Relaxed structures from a DFT study of a Ga dangling bond (backed by three N) near the interface of Al2SiO5 on GaN(0001)

They can include metastable forms and reference structures, such as a clean host or a free molecule. Learned potentials proposed many of the starting structures, and made any amorphous part.

A reaction's end (Al30Ga75H5N75O76Si15, net moment 1 μB), relaxed in HSE06:
276
Lattice="11.4785 0 0 -0.4415 11.47 0 0.5053 -0.5656 23.5528" pbc="T T T"
N 3.581 0.929 0.037
N 0.464 1.668 0.068
N 2.692 3.968 0.099
N 8.07 5.557 0.084
N 10.278 7.851 0.076
N 7.231 8.605 0.055
N 0.99 10.14 0.052
N 9.375 10.875 0.083
Ga 8.453 0.731 0.496
Ga 5.379 1.498 0.498
Ga 7.568 3.737 0.547
Ga 3.631 7.538 0.543
Ga 10.68 3.008 0.649
Ga 4.504 4.519 0.588
Ga 1.416 5.303 0.64
Ga 9.868 6.011 0.623
Ga 6.688 6.827 0.633
Ga 5.843 9.835 0.566
Ga 2.813 10.561 0.598
Ga 2.239 2.197 0.696
Ga 0.582 8.335 0.665
Ga 8.929 9.086 0.727
Ga -0.338 11.384 0.722
N 8.464 0.699 2.478
N 5.39 1.455 2.478
N 7.591 3.75 2.516
N 3.609 7.57 2.539
N 5.84 9.888 2.529
N 2.287 2.202 2.619
N 10.683 2.991 2.593
N 4.504 4.508 2.558
N 1.422 5.305 2.59
N 9.818 6.049 2.577
N 6.715 6.818 2.588
N 0.556 8.34 2.595
N 8.94 9.109 2.642
N 2.753 10.627 2.558
N -0.351 11.388 2.638
Ga 6.707 0.196 3.164
Ga 3.639 0.934 3.197
Ga 0.522 1.713 3.246
Ga 8.903 2.48 3.169
Ga 5.827 3.238 3.163
Ga 2.745 4.007 3.199
Ga 11.136 4.778 3.218
Ga 8.038 5.535 3.185
Ga 4.939 6.298 3.177
Ga 1.879 7.072 3.239
Ga 10.267 7.826 3.235
Ga 7.148 8.602 3.206
Ga 4.074 9.348 3.179
Ga 0.999 10.123 3.235
Ga 9.343 10.908 3.222
N 6.708 0.196 5.123
N 8.916 2.484 5.123
N 5.825 3.245 5.123
N 8.039 5.541 5.144
N 4.939 6.306 5.136
N 4.066 9.363 5.143
N 3.624 0.945 5.154
N 0.532 1.716 5.189
N 2.737 4.006 5.157
N 11.136 4.777 5.163
N 1.861 7.078 5.184
N 10.259 7.843 5.179
N 7.148 8.608 5.157
N 0.985 10.132 5.18
N 9.356 10.908 5.167
Ga 11.573 -0.071 5.809
Ga 8.468 0.712 5.775
Ga 5.384 1.47 5.775
Ga 2.305 2.226 5.806
Ga 10.679 2.993 5.782
Ga 7.589 3.753 5.763
Ga 4.504 4.526 5.774
Ga 1.425 5.287 5.796
Ga 9.808 6.053 5.78
Ga 6.699 6.816 5.769
Ga 3.636 7.582 5.801
Ga 0.545 8.356 5.828
Ga 8.916 9.114 5.789
Ga 5.822 9.882 5.785
Ga 2.75 10.632 5.815
N 8.474 0.722 7.716
N 5.372 1.48 7.723
N 10.686 2.997 7.733
N 7.588 3.754 7.716
N 4.494 4.534 7.729
N 1.426 5.295 7.744
N 9.817 6.059 7.724
N 6.693 6.819 7.722
N 3.633 7.581 7.748
N 8.917 9.12 7.743
N 5.816 9.888 7.74
N 11.573 -0.07 7.764
N 2.299 2.227 7.775
N 0.549 8.375 7.783
N 2.742 10.632 7.779
Ga 6.706 0.214 8.339
Ga 8.036 5.552 8.307
Ga 3.63 0.941 8.4
Ga 0.518 1.718 8.382
Ga 8.924 2.498 8.365
Ga 5.811 3.266 8.357
Ga 2.743 4.026 8.39
Ga 11.142 4.78 8.353
Ga 4.935 6.303 8.409
Ga 1.873 7.08 8.393
Ga 10.252 7.848 8.371
Ga 7.143 8.603 8.362
Ga 4.062 9.346 8.426
Ga 9.346 10.916 8.361
Ga 0.981 10.157 8.456
N 8.052 5.56 10.234
N 6.702 0.244 10.266
N 0.505 1.719 10.345
N 8.937 2.527 10.328
N 5.799 3.282 10.305
N 11.158 4.775 10.303
N 1.869 7.083 10.328
N 10.262 7.838 10.32
N 7.129 8.592 10.311
N 9.318 10.964 10.306
N 3.629 0.936 10.369
N 2.728 4.029 10.362
N 4.93 6.281 10.375
N 4.06 9.317 10.379
N 0.969 10.191 10.465
Ga 9.81 6.045 10.843
Ga 8.434 0.749 10.936
Ga 5.393 1.483 10.925
Ga 2.282 2.226 10.882
Ga 7.579 3.808 10.852
Ga 6.715 6.799 10.9
Ga 0.546 8.355 10.945
Ga 5.831 9.906 10.91
Ga 11.483 -0.041 11.018
Ga 10.696 3.022 10.966
Ga 4.486 4.522 11.04
Ga 1.418 5.326 10.958
Ga 8.898 9.156 10.967
Ga 3.614 7.544 11.112
Ga 2.8 10.612 11.096
O 5.984 10.346 12.63
O 2.237 2.075 12.744
O 7.543 3.799 12.705
O 9.77 5.583 12.683
O 6.889 6.416 12.688
H 9.331 8.222 12.708
O 8.349 1.051 12.82
O 5.451 1.805 12.791
O 0.824 8.218 12.757
O 11.093 0.356 12.88
O 11.117 3.136 12.873
O 4.152 4.155 12.913
O 1.169 5.455 12.865
O 3.513 7.098 12.887
O 3.283 10.469 12.864
H 9.558 7.567 13.026
Al 7.111 2.22 13.412
Al 0.616 1.753 13.506
Al 11.138 4.801 13.488
Al 8.177 5.363 13.515
Al 3.865 2.22 13.594
Al 9.511 0.121 13.849
Al 2.162 6.604 13.824
O 8.171 9.987 13.941
Si 6.477 10.03 14.09
Si 0.552 8.818 14.22
Al 6.382 7.012 14.304
Si 4.291 4.731 14.447
Si 2.886 10.792 14.373
O 1.367 10.182 14.466
O 5.94 8.611 14.605
O 3.465 0.889 14.656
O 8.132 6.979 14.688
O 10.535 8.915 14.68
O 5.575 5.566 14.826
O 8.77 4.436 14.881
Al 8.856 8.584 14.892
O 7.12 2.368 15.084
O 4.111 3.224 15.128
O 2.968 5.477 15.106
O 1.175 7.515 15.074
O 6.556 -0.342 15.188
O 0.772 1.686 15.179
O 11.192 5.242 15.257
O 9.705 0.691 15.435
O 3.588 10.274 15.827
Si 9.774 4.74 16.031
Al 0.106 6.748 16.438
O 8.545 9.222 16.421
Al 1.088 0.817 16.572
Si 6.697 2.413 16.581
Al 5.2 11.063 16.649
Al 3.67 2.362 16.731
O 5.337 1.485 16.836
O 10.112 3.351 16.846
O 0.789 10.572 16.889
Al 9.498 1.296 16.985
O 1.759 3.492 16.96
Al 2.775 5.008 16.972
O 9.707 6.095 16.96
O 6.602 3.862 17.226
O 2.712 0.967 17.294
O 1.474 6.164 17.413
O 11.181 8.133 17.427
Al 2.674 10.621 17.373
O 7.803 1.598 17.539
Al 11.705 3.222 17.692
O 4.008 3.85 17.738
O 3.896 6.583 17.699
O 6.712 6.757 17.762
O 6.534 10.121 17.801
O 11.305 1.366 17.866
Si 8.139 9.68 17.852
Si 0.415 9.414 17.979
O 9.381 -0.308 18.23
Al 8.437 6.715 18.234
O 2.046 9.038 18.182
O 4.218 10.786 18.205
Al 2.42 7.305 18.447
Si 5.316 6.876 18.539
Al 5.555 4.062 18.597
O 8.459 8.422 18.826
O 11.318 4.085 19.145
Al 5.427 10.04 19.227
O 11.267 10.193 19.21
Al 10.761 0.138 19.252
O 8.841 5.298 19.276
O 4.958 8.284 19.281
Al 7.543 1.725 19.404
O 9.166 2.537 19.48
O 6.197 2.807 19.648
O 5.364 5.561 19.56
Si 9.776 4.08 19.663
O 7.097 0.081 19.989
O 2.068 6.953 20.051
O 10.691 0.896 20.9
O 5.345 10.01 21.081
O 1.745 -0.373 21.319
O 1.419 2.569 21.327
O 10.143 3.816 21.291
O 2.319 4.726 21.327
O 9.389 7.296 21.32
O 7.662 1.984 21.356
O 4.607 2.625 21.423
O 6.345 7.484 21.358
O 2.918 9.032 21.379
O 8.028 9.836 21.352
Al 9.438 2.146 21.528
Si 6.239 2.936 21.522
O 6.689 4.478 21.51
Al 5.655 5.867 21.521
O 0.301 6.035 21.492
Si 2.401 6.357 21.504
O 4.04 6.674 21.515
Al 4.599 8.427 21.545
O 0.227 8.65 21.469
Si 6.75 10.789 21.484
Al 0.467 4.235 21.602
Al 7.923 8.123 21.71
Al 0.831 0.992 21.765
Al 3.049 3.21 21.808
Si 1.515 9.591 21.832
Si 10.873 7.318 21.875
H 4.032 0.366 22.572
H 8.536 5.007 22.619
H 9.885 10.229 22.619
N 7.172 -0.343 23.254
N 9.464 1.937 23.429
N 6.31 2.694 23.425
N 2.31 6.527 23.381
N 11.688 4.177 23.532
N 5.468 5.718 23.541
N 4.624 8.741 23.504

A reaction's end (Al30Ga75H5N75O76Si15, net moment 1 μB), relaxed in HSE06:
276
Lattice="11.4785 0 0 -0.4415 11.47 0 0.5053 -0.5656 23.5528" pbc="T T T"
N 3.571 0.92 0.039
N 0.453 1.659 0.072
N 2.682 3.959 0.099
N 8.059 5.547 0.086
N 10.268 7.841 0.076
N 7.222 8.597 0.06
N 0.979 10.131 0.055
N 9.365 10.866 0.086
Ga 8.444 0.72 0.499
Ga 5.369 1.488 0.498
Ga 3.621 7.53 0.541
Ga 7.558 3.727 0.551
Ga 4.494 4.509 0.587
Ga 1.405 5.294 0.638
Ga 9.859 6.001 0.622
Ga 6.678 6.817 0.634
Ga 5.833 9.827 0.568
Ga 2.802 10.551 0.6
Ga 2.228 2.188 0.698
Ga 10.671 2.999 0.653
Ga 0.571 8.326 0.666
Ga 8.921 9.076 0.732
Ga -0.348 11.375 0.726
N 8.455 0.684 2.482
N 5.381 1.441 2.48
N 7.583 3.735 2.519
N 3.6 7.557 2.538
N 5.831 9.876 2.533
N 2.277 2.188 2.621
N 10.674 2.977 2.598
N 4.495 4.493 2.557
N 1.412 5.292 2.588
N 9.81 6.035 2.577
N 6.707 6.804 2.59
N 0.546 8.328 2.597
N 8.931 9.096 2.646
N 2.741 10.613 2.561
N -0.362 11.374 2.642
Ga 6.699 0.183 3.169
Ga 3.63 0.92 3.199
Ga 8.894 2.463 3.175
Ga 5.818 3.223 3.163
Ga 2.735 3.993 3.197
Ga 11.127 4.764 3.219
Ga 8.03 5.52 3.186
Ga 4.929 6.284 3.174
Ga 1.869 7.058 3.239
Ga 10.258 7.812 3.238
Ga 7.14 8.589 3.208
Ga 4.064 9.335 3.179
Ga 0.988 10.11 3.241
Ga 9.334 10.894 3.229
Ga 0.512 1.697 3.253
N 6.703 0.18 5.13
N 8.907 2.461 5.13
N 5.818 3.226 5.123
N 8.033 5.521 5.144
N 4.929 6.287 5.133
N 4.055 9.347 5.143
N 3.615 0.927 5.157
N 0.521 1.694 5.197
N 2.727 3.986 5.155
N 11.127 4.759 5.165
N 1.851 7.06 5.184
N 10.252 7.827 5.183
N 7.141 8.591 5.16
N 0.972 10.116 5.189
N 9.348 10.888 5.175
Ga 11.559 -0.092 5.828
Ga 8.464 0.689 5.79
Ga 5.375 1.451 5.777
Ga 2.296 2.206 5.809
Ga 10.669 2.976 5.786
Ga 7.581 3.733 5.764
Ga 4.495 4.505 5.769
Ga 1.416 5.269 5.796
Ga 9.802 6.036 5.783
Ga 6.692 6.796 5.764
Ga 3.627 7.564 5.796
Ga 0.537 8.338 5.834
Ga 8.909 9.096 5.798
Ga 5.812 9.864 5.784
Ga 2.74 10.615 5.82
N 8.473 0.69 7.738
N 5.362 1.458 7.726
N 10.676 2.979 7.735
N 7.582 3.73 7.718
N 4.486 4.506 7.721
N 1.418 5.273 7.743
N 9.814 6.043 7.728
N 6.687 6.793 7.714
N 3.626 7.559 7.742
N 5.806 9.868 7.737
N 11.553 -0.096 7.791
N 2.289 2.202 7.777
N 0.544 8.353 7.79
N 8.911 9.093 7.753
N 2.73 10.611 7.785
Ga 6.696 0.192 8.341
Ga 8.033 5.529 8.303
Ga 3.621 0.919 8.406
Ga 0.505 1.699 8.384
Ga 8.918 2.473 8.371
Ga 5.804 3.244 8.358
Ga 2.736 4.003 8.387
Ga 11.134 4.761 8.357
Ga 4.927 6.275 8.393
Ga 1.871 7.055 8.392
Ga 10.251 7.829 8.384
Ga 7.131 8.577 8.35
Ga 4.053 9.323 8.423
Ga 9.33 10.874 8.412
Ga 0.971 10.133 8.471
N 8.054 5.539 10.227
N 6.687 0.22 10.267
N 0.487 1.705 10.345
N 8.93 2.494 10.333
N 5.795 3.258 10.306
N 11.149 4.759 10.307
N 4.922 6.244 10.348
N 1.881 7.05 10.325
N 10.28 7.821 10.341
N 7.097 8.558 10.292
N 3.617 0.911 10.38
N 2.724 4.003 10.355
N 4.049 9.293 10.375
N 9.289 10.882 10.378
N 0.956 10.167 10.485
Ga 7.577 3.789 10.85
Ga 8.418 0.717 10.947
Ga 5.382 1.462 10.93
Ga 2.268 2.206 10.88
Ga 9.806 6.037 10.851
Ga 6.698 6.764 10.878
Ga 5.817 9.882 10.901
Ga 11.461 -0.044 11.022
Ga 10.682 3.011 10.977
Ga 4.48 4.498 11.041
Ga 1.415 5.295 10.96
Ga 0.574 8.317 10.967
Ga 8.848 9.036 11.019
Ga 3.63 7.51 11.103
Ga 2.789 10.584 11.099
H 10.259 9.392 12.513
H 10.853 9.857 12.643
O 6.006 10.315 12.619
O 2.206 2.101 12.741
O 7.551 3.811 12.699
O 9.774 5.681 12.693
O 6.838 6.386 12.661
O 8.302 1.06 12.824
O 5.431 1.791 12.796
O 0.987 8.09 12.778
O 11.043 0.461 12.881
O 11.085 3.187 12.88
O 4.152 4.126 12.912
O 1.192 5.425 12.865
O 3.602 7.032 12.875
O 3.244 10.383 12.871
Al 7.083 2.246 13.41
Al 0.592 1.816 13.519
Al 11.123 4.855 13.488
Al 8.181 5.403 13.502
Al 3.837 2.203 13.593
Al 2.196 6.609 13.78
Al 9.479 0.194 13.863
O 8.216 10.005 13.935
Si 6.502 10.03 14.083
Si 0.579 8.705 14.219
Al 6.332 7.003 14.259
Si 4.288 4.709 14.445
O 1.272 10.145 14.44
Si 2.817 10.751 14.36
O 3.395 0.85 14.608
O 8.096 6.984 14.619
O 10.547 8.502 14.646
O 5.972 8.616 14.619
O 5.572 5.547 14.826
O 8.8 4.452 14.851
Al 8.84 8.55 14.884
O 7.113 2.388 15.082
O 4.097 3.196 15.127
O 2.972 5.459 15.1
O 1.304 7.507 15.113
O 6.561 -0.337 15.17
O 0.756 1.717 15.191
O 11.196 5.279 15.262
O 9.693 0.726 15.453
O 3.547 10.261 15.807
Si 9.773 4.766 16.025
Al 0.112 6.785 16.399
O 8.607 9.273 16.393
Al 1.087 0.841 16.577
Si 6.686 2.42 16.579
Al 5.195 11.067 16.626
O 5.326 1.49 16.822
Al 3.655 2.389 16.754
O 10.115 3.382 16.851
O 9.671 6.116 16.949
O 0.783 10.589 16.882
Al 9.496 1.33 17.005
O 1.772 3.493 16.976
Al 2.771 5.03 16.964
O 6.601 3.867 17.228
O 2.715 0.974 17.293
O 1.452 6.164 17.415
O 11.191 8.148 17.422
Al 2.67 10.626 17.366
O 7.79 1.603 17.537
Al 11.707 3.246 17.698
O 4.013 3.875 17.739
O 3.88 6.597 17.704
O 6.699 6.757 17.76
Si 8.153 9.694 17.828
O 6.544 10.119 17.774
O 11.304 1.386 17.873
Si 0.414 9.431 17.978
O 9.378 -0.292 18.231
Al 8.426 6.711 18.229
O 2.042 9.054 18.188
O 4.227 10.78 18.179
Al 2.392 7.309 18.445
Si 5.305 6.882 18.537
Al 5.558 4.074 18.6
O 8.461 8.426 18.791
O 11.316 4.085 19.166
Al 5.439 10.044 19.212
O 11.263 10.209 19.208
Al 10.756 0.152 19.253
O 8.833 5.295 19.276
O 4.963 8.292 19.281
Al 7.534 1.722 19.4
O 9.161 2.532 19.468
O 6.189 2.807 19.646
O 5.359 5.569 19.562
Si 9.765 4.076 19.665
O 7.09 0.073 19.979
O 2.056 6.955 20.053
O 10.681 0.897 20.906
O 5.334 10.013 21.074
O 1.735 -0.378 21.324
O 1.41 2.563 21.327
O 10.123 3.809 21.295
O 2.31 4.722 21.325
O 9.377 7.296 21.318
O 8.017 9.829 21.35
O 7.653 1.977 21.351
O 4.598 2.619 21.422
O 6.336 7.483 21.362
O 2.909 9.03 21.381
Al 9.428 2.139 21.536
Si 6.228 2.931 21.52
O 6.678 4.474 21.51
Al 5.645 5.865 21.521
O 0.285 6.027 21.489
Si 2.394 6.353 21.503
O 4.031 6.673 21.514
Al 4.591 8.428 21.539
O 0.216 8.645 21.469
Si 6.739 10.784 21.481
Al 0.454 4.228 21.593
Al 7.912 8.119 21.718
Al 0.822 0.987 21.77
Al 3.039 3.205 21.807
Si 1.504 9.585 21.834
Si 10.862 7.312 21.874
H 4.022 0.355 22.574
H 8.525 4.995 22.621
H 9.877 10.22 22.622
N 7.164 -0.351 23.253
N 9.454 1.927 23.434
N 6.301 2.685 23.424
N 2.299 6.519 23.38
N 11.677 4.167 23.528
N 5.458 5.71 23.541
N 4.614 8.735 23.504

A reaction's end (Al30Ga75H5N75O76Si15, net moment 1 μB), relaxed in HSE06 under constraints:
276
Lattice="11.4785 0 0 -0.4415 11.47 0 0.5053 -0.5656 23.5528" pbc="T T T"
N 3.579 0.92 0.04
N 0.462 1.659 0.071
N 2.69 3.958 0.1
N 8.068 5.546 0.087
N 10.276 7.841 0.077
N 7.229 8.598 0.058
N 0.987 10.131 0.054
N 9.373 10.866 0.086
Ga 8.451 0.72 0.5
Ga 5.377 1.49 0.5
Ga 3.63 7.53 0.543
Ga 7.566 3.727 0.552
Ga 4.503 4.51 0.589
Ga 1.413 5.293 0.639
Ga 9.867 6 0.623
Ga 6.687 6.818 0.634
Ga 5.841 9.827 0.568
Ga 2.811 10.551 0.6
Ga 2.237 2.188 0.699
Ga 10.679 2.998 0.653
Ga 0.579 8.326 0.666
Ga 8.928 9.076 0.731
Ga -0.34 11.375 0.725
N 8.463 0.683 2.483
N 5.39 1.44 2.482
N 7.591 3.734 2.52
N 3.61 7.555 2.54
N 5.84 9.874 2.533
N 2.286 2.186 2.622
N 10.683 2.974 2.597
N 4.504 4.492 2.559
N 1.421 5.289 2.589
N 9.819 6.032 2.579
N 6.716 6.803 2.589
N 0.556 8.326 2.597
N 8.94 9.094 2.646
N 2.752 10.612 2.562
N -0.353 11.372 2.641
Ga 6.707 0.181 3.17
Ga 3.638 0.919 3.2
Ga 8.904 2.462 3.175
Ga 5.827 3.222 3.165
Ga 2.744 3.991 3.2
Ga 11.137 4.76 3.219
Ga 8.038 5.518 3.186
Ga 4.938 6.282 3.176
Ga 1.879 7.055 3.238
Ga 10.268 7.81 3.236
Ga 7.149 8.587 3.209
Ga 4.074 9.333 3.181
Ga 0.998 10.109 3.24
Ga 9.343 10.892 3.228
Ga 0.522 1.695 3.253
N 6.711 0.176 5.132
N 8.918 2.459 5.131
N 5.827 3.223 5.125
N 8.04 5.518 5.144
N 4.94 6.283 5.136
N 4.067 9.343 5.146
N 3.625 0.925 5.159
N 0.532 1.689 5.196
N 2.737 3.982 5.159
N 11.138 4.751 5.164
N 1.864 7.055 5.182
N 10.262 7.822 5.182
N 7.15 8.588 5.161
N 0.984 10.114 5.185
N 9.357 10.885 5.173
Ga 11.57 -0.096 5.826
Ga 8.473 0.687 5.788
Ga 5.385 1.448 5.779
Ga 2.304 2.202 5.814
Ga 10.681 2.969 5.79
Ga 7.59 3.73 5.765
Ga 4.504 4.502 5.772
Ga 1.426 5.265 5.798
Ga 9.811 6.027 5.775
Ga 6.702 6.794 5.768
Ga 3.637 7.561 5.799
Ga 0.552 8.335 5.826
Ga 8.919 9.093 5.794
Ga 5.823 9.86 5.789
Ga 2.751 10.612 5.82
N 8.482 0.688 7.734
N 5.373 1.455 7.728
N 10.69 2.965 7.74
N 7.591 3.726 7.719
N 4.495 4.503 7.725
N 1.429 5.268 7.745
N 9.824 6.026 7.717
N 6.697 6.792 7.721
N 3.636 7.556 7.745
N 8.925 9.088 7.75
N 5.821 9.862 7.745
N 11.565 -0.104 7.786
N 2.295 2.195 7.784
N 0.562 8.349 7.777
N 2.744 10.608 7.783
Ga 6.707 0.191 8.345
Ga 8.043 5.525 8.303
Ga 3.632 0.915 8.41
Ga 0.514 1.682 8.404
Ga 8.927 2.47 8.372
Ga 5.813 3.241 8.361
Ga 2.744 3.996 8.392
Ga 11.146 4.748 8.356
Ga 4.936 6.272 8.398
Ga 1.88 7.052 8.396
Ga 10.271 7.811 8.35
Ga 7.148 8.574 8.357
Ga 4.064 9.32 8.426
Ga 9.343 10.876 8.399
Ga 0.985 10.128 8.468
N 8.062 5.537 10.229
N 6.697 0.221 10.27
N 8.938 2.49 10.334
N 5.804 3.258 10.308
N 11.16 4.74 10.306
N 1.88 7.051 10.329
N 10.298 7.79 10.288
N 7.143 8.562 10.311
N 3.629 0.909 10.381
N 0.489 1.664 10.368
N 2.728 3.994 10.36
N 4.933 6.249 10.355
N 4.071 9.288 10.379
N 9.289 10.88 10.363
N 0.985 10.159 10.471
Ga 9.82 6.02 10.84
Ga 5.391 1.463 10.937
Ga 2.27 2.192 10.887
Ga 7.587 3.787 10.852
Ga 6.711 6.766 10.883
Ga 8.928 9.039 10.92
Ga 5.838 9.88 10.902
Ga 8.425 0.719 10.953
Ga 10.696 2.989 10.978
Ga 4.486 4.497 11.041
Ga 1.422 5.293 10.96
Ga 0.563 8.328 10.969
Ga 11.468 -0.112 11.081
Ga 3.63 7.511 11.107
Ga 2.811 10.582 11.103
H 10.39 9.515 12.271
H 9.169 8.8 12.472
O 6.009 10.321 12.618
O 2.217 2.097 12.749
O 7.562 3.825 12.701
O 9.785 5.684 12.691
O 6.852 6.41 12.669
O 8.32 1.074 12.829
O 5.442 1.812 12.798
O 0.993 8.132 12.777
O 11.054 0.423 12.913
O 11.092 3.175 12.884
O 4.152 4.147 12.913
O 1.182 5.442 12.862
O 3.58 7.048 12.882
O 3.276 10.426 12.877
Al 7.096 2.26 13.414
Al 0.6 1.801 13.522
Al 11.127 4.846 13.488
Al 8.19 5.423 13.501
Al 3.85 2.233 13.599
Al 2.159 6.65 13.777
Al 9.485 0.194 13.886
O 8.162 10.06 13.993
Si 6.467 10.057 14.099
Si 0.559 8.782 14.196
Al 6.347 7.029 14.272
Si 4.274 4.75 14.441
O 1.308 10.188 14.438
Si 2.847 10.787 14.369
O 10.506 8.748 14.534
O 3.432 0.884 14.631
O 8.117 7.023 14.619
O 5.955 8.634 14.632
O 5.562 5.581 14.825
O 8.779 4.475 14.862
Al 8.83 8.607 14.884
O 7.109 2.399 15.087
O 4.087 3.238 15.132
O 2.957 5.5 15.1
O 1.205 7.532 15.098
O 6.505 -0.306 15.17
O 0.766 1.726 15.196
O 11.194 5.265 15.266
O 9.7 0.745 15.471
O 3.547 10.279 15.824
Si 9.769 4.765 16.028
Al 0.114 6.765 16.426
O 8.616 9.258 16.427
Al 5.615 -0.38 16.642
Al 1.073 0.831 16.574
Si 6.674 2.432 16.582
Al 3.633 2.401 16.748
O 5.31 1.511 16.834
O 10.108 3.377 16.85
O 0.775 10.584 16.88
Al 9.489 1.355 17.017
O 1.775 3.507 16.966
Al 2.78 5.042 16.963
O 9.686 6.115 16.957
O 6.598 3.88 17.231
O 2.698 0.98 17.297
O 1.466 6.176 17.424
O 11.173 8.151 17.406
Al 2.659 10.635 17.377
O 7.777 1.61 17.539
Al 11.712 3.243 17.688
O 4.007 3.882 17.747
O 3.89 6.605 17.702
O 6.708 6.768 17.76
Si 8.146 9.702 17.848
O 6.536 10.129 17.781
O 11.305 1.389 17.876
Si 0.403 9.426 17.973
O 9.367 -0.281 18.248
Al 8.432 6.724 18.237
O 2.032 9.053 18.19
O 4.214 10.793 18.198
Si 5.314 6.889 18.538
Al 2.41 7.319 18.454
Al 5.554 4.076 18.603
O 8.451 8.435 18.819
O 11.319 4.09 19.151
Al 5.433 10.051 19.219
O 11.254 10.204 19.204
Al 10.755 0.154 19.255
O 8.84 5.302 19.278
O 4.961 8.296 19.283
Al 7.537 1.726 19.401
O 9.165 2.536 19.458
O 5.366 5.575 19.562
O 6.193 2.813 19.651
Si 9.772 4.079 19.66
O 7.087 0.08 19.986
O 2.064 6.955 20.058
O 10.687 0.9 20.907
O 5.34 10.014 21.08
O 1.738 -0.38 21.32
O 7.664 1.984 21.349
O 1.418 2.563 21.327
O 10.134 3.808 21.288
O 2.317 4.722 21.327
O 9.385 7.297 21.319
O 4.605 2.62 21.425
O 6.343 7.486 21.362
O 2.917 9.032 21.381
O 8.024 9.836 21.353
Al 9.437 2.141 21.537
Si 6.236 2.934 21.52
O 6.686 4.477 21.512
Al 5.654 5.868 21.521
O 0.291 6.026 21.49
Si 2.403 6.352 21.506
O 4.039 6.673 21.517
Al 4.598 8.428 21.542
O 0.224 8.644 21.47
Si 6.744 10.787 21.484
Al 0.463 4.228 21.597
Al 7.92 8.123 21.713
Al 0.829 0.987 21.769
Al 3.046 3.205 21.808
Si 1.512 9.585 21.834
Si 10.87 7.311 21.875
H 4.031 0.356 22.575
H 8.533 4.995 22.621
H 9.883 10.22 22.622
N 7.17 -0.349 23.257
N 9.462 1.927 23.434
N 6.309 2.685 23.425
N 2.307 6.518 23.382
N 11.685 4.166 23.53
N 5.466 5.71 23.543
N 4.622 8.735 23.506
